Relaxed point defects in Li2Ru2CaGd3O12 (P1)

Each is one defect in a periodic cell, named by the atoms that it adds and removes. Nearby atoms may have rearranged, and its site needn't be the most stable one. Unless it was free, the lattice is the bulk crystal's, which may come from another functional.

One O vacancy (Ca4Gd12Li8O47Ru8, net moment 0.8 μB), relaxed in r2SCAN:
79
Lattice="10.6737 0.0856 0.0216 5.1985 -5.6628 -7.5261 5.2899 5.7299 -7.5133" pbc="T T T"
O 11.101 0.299 -13.151
Gd 18.6 -0.251 -13.126
O 16.385 0.281 -13.122
Gd 13.337 -0.222 -13.035
O 9.543 -1.544 -11.715
O 14.848 -1.533 -11.676
O 8.923 1.145 -11.663
O 14.319 1.232 -11.638
Ru 10.534 0.103 -11.27
Li 13.129 2.798 -11.286
Li 7.857 -2.731 -11.241
Ru 15.874 0.126 -11.237
Li 13.211 -2.767 -11.149
O 12.122 -0.964 -10.951
O 17.417 -0.965 -10.92
O 11.436 1.782 -10.887
O 16.839 1.782 -10.9
Ca 7.766 0.393 -9.513
Gd 15.778 3.272 -9.501
O 8.453 -2.937 -9.359
Gd 10.637 -2.314 -9.401
O 10.018 -0.086 -9.428
O 15.36 -0.036 -9.418
Ca 13.098 0.474 -9.371
O 13.643 2.738 -9.381
Gd 10.756 3.423 -9.4
O 13.763 -2.949 -9.329
Gd 15.942 -2.285 -9.343
O 8.355 2.942 -9.235
O 6.354 1.857 -7.974
O 6.276 -3.861 -7.925
O 11.58 -3.764 -7.861
O 6.911 -1.184 -7.937
O 12.247 -1.129 -7.913
O 12.278 4.586 -7.901
O 11.571 1.963 -7.788
Li 10.558 -5.53 -7.563
Li 15.706 -5.409 -7.544
Ru 7.864 -2.803 -7.546
Ru 13.197 -2.752 -7.522
Li 5.268 0.025 -7.526
Li 10.667 0.037 -7.495
Ru 8.01 2.671 -7.482
Ru 13.222 2.945 -7.522
O 14.872 3.986 -7.216
O 8.818 -4.447 -7.076
O 14.158 -4.384 -7.051
O 9.447 -1.727 -7.094
O 14.811 -1.691 -7.126
O 14.201 1.308 -7.07
O 9.443 3.91 -7.065
O 8.885 1.213 -6.981
O 7.101 3.446 -6.11
Gd 10.498 -3.199 -5.668
O 7.321 -2.644 -5.669
O 12.69 -2.553 -5.656
Gd 5.022 2.454 -5.655
Gd 5.115 -3.227 -5.629
Gd 13.391 -0.341 -5.595
O 5.868 0.285 -5.613
O 11.203 0.295 -5.579
O 12.828 3.162 -5.628
Gd 8.018 -0.484 -5.49
Gd 10.665 2.542 -5.539
O 4.343 -1.588 -4.155
O 3.682 1.1 -4.168
O 9.042 1.128 -4.169
O 9.684 -1.604 -4.136
Li 13.197 -2.759 -3.757
Ru 5.309 0.096 -3.742
Ru 10.654 0.094 -3.713
O 6.888 -0.978 -3.393
O 12.229 -0.943 -3.361
O 6.219 1.789 -3.422
O 11.542 1.799 -3.35
Ca 2.596 0.555 -2.043
O 10.179 -0.181 -1.871
O 4.791 -0.108 -1.916
Ca 7.914 0.471 -1.867
